Relaxed structures: Ge/Si0.65625Ge0.34375 on Si0.3125Ge0.6875(001)

Each layer is strained to the substrate's lattice, and an alloy is one quasirandom cell.

Bulk Si0.65625Ge0.34375, strained in its (001) plane (11 Ge and 21 Si atoms), relaxed in r2SCAN+rVV10:
32
Lattice="7.8941 0 0 0 7.8941 0 0 0 10.8797" pbc="T T T"
Si 0.033 0.007 0.648
Ge 7.875 3.94 0.649
Ge 3.965 3.971 0.665
Si 3.915 7.873 0.664
Si 1.979 0.021 2.019
Si 5.921 3.954 2.041
Ge 5.917 7.885 1.99
Ge 1.973 3.925 2.069
Si 2.003 1.937 3.404
Ge 5.89 1.987 3.403
Ge 5.92 5.905 3.433
Ge 1.974 5.959 3.434
Ge 0.03 1.943 4.768
Si 3.918 1.968 4.79
Si 0 5.949 4.796
Si 3.947 5.924 4.818
Si 3.943 0.006 6.135
Si 3.935 3.94 6.137
Si 0.003 7.873 6.15
Ge 0.011 3.97 6.152
Si 5.92 0.021 7.453
Si 5.897 3.927 7.486
Si 1.998 3.954 7.512
Si 1.973 7.887 7.48
Si 1.952 1.966 8.808
Si 5.942 1.959 8.807
Si 1.98 5.928 8.837
Ge 5.913 5.937 8.836
Si 0.001 1.948 10.157
Ge 3.947 1.943 10.162
Si 0.028 5.946 10.185
Si 3.918 5.951 10.191

A superlattice of the two layers (67 Ge and 29 Si atoms), relaxed in r2SCAN:
96
Lattice="7.8941 0 0 0 7.8941 0 0 0 33.4278" pbc="T T T"
Ge 3.949 0.002 0.706
Ge 3.937 3.943 0.696
Ge 0.009 3.965 0.721
Ge 7.891 7.872 0.735
Ge 5.913 0.001 2.15
Ge 1.978 3.95 2.148
Ge 5.915 3.944 2.132
Ge 1.979 7.89 2.149
Ge 1.975 1.973 3.567
Ge 5.919 1.977 3.567
Ge 1.978 5.919 3.573
Ge 5.916 5.916 3.564
Ge 0 1.974 4.99
Ge 3.947 1.974 4.993
Ge 3.948 5.92 4.996
Ge 7.893 5.92 4.989
Ge 3.948 0.001 6.418
Ge 7.893 0 6.414
Ge 0 3.947 6.415
Ge 3.947 3.946 6.418
Ge 1.973 0 7.841
Ge 5.921 0.001 7.842
Ge 1.973 3.948 7.84
Ge 5.921 3.947 7.841
Ge 1.973 1.975 9.266
Ge 5.921 1.974 9.265
Ge 1.974 5.92 9.265
Ge 5.921 5.921 9.265
Ge -0.001 1.976 10.69
Ge 3.948 1.976 10.69
Ge 0 5.919 10.689
Ge 3.947 5.919 10.69
Ge 0.001 0 12.109
Ge 3.946 0 12.11
Ge 3.949 3.948 12.119
Ge 7.892 3.948 12.117
Ge 1.973 0.002 13.534
Ge 5.922 0 13.528
Ge 1.972 3.947 13.539
Ge 5.922 3.948 13.551
Ge 1.974 1.972 14.96
Ge 5.921 1.961 14.962
Ge 1.97 5.924 14.956
Ge 5.924 5.935 14.966
Ge 0.001 1.947 16.39
Ge 3.947 1.951 16.387
Ge 0.007 5.948 16.398
Ge 3.941 5.948 16.382
Si 0.029 0.004 17.795
Ge 7.872 3.943 17.799
Ge 3.97 3.953 17.788
Si 3.919 7.893 17.775
Si 1.986 0.019 19.139
Ge 5.91 7.888 19.118
Ge 1.98 3.927 19.197
Si 5.915 3.952 19.176
Si 2.006 1.935 20.525
Ge 5.888 1.985 20.532
Ge 5.915 5.907 20.559
Ge 1.979 5.96 20.559
Ge 0.031 1.943 21.887
Si 3.917 1.968 21.913
Si 0 5.949 21.913
Si 3.947 5.924 21.943
Si 3.943 0.006 23.253
Si 3.935 3.939 23.256
Ge 0.012 3.971 23.268
Si 0.003 7.872 23.265
Si 5.921 0.022 24.564
Si 5.897 3.927 24.597
Si 1.998 3.954 24.624
Si 1.973 7.887 24.591
Si 1.952 1.966 25.914
Si 5.942 1.959 25.912
Si 1.98 5.928 25.943
Ge 5.913 5.938 25.943
Si 0.001 1.947 27.257
Ge 3.947 1.942 27.263
Si 0.029 5.946 27.286
Si 3.917 5.952 27.293
Si 0.033 0.007 28.623
Ge 7.876 3.939 28.624
Ge 3.965 3.97 28.642
Si 3.914 7.874 28.646
Si 1.974 0.021 29.998
Ge 1.972 3.923 30.043
Si 5.922 3.955 30.011
Ge 5.921 7.883 29.965
Si 2 1.938 31.381
Ge 5.892 1.989 31.369
Ge 5.927 5.902 31.405
Ge 1.968 5.955 31.407
Ge 0.024 1.964 32.745
Si 3.924 1.966 32.747
Si 0 5.926 32.778
Si 3.947 5.925 32.768
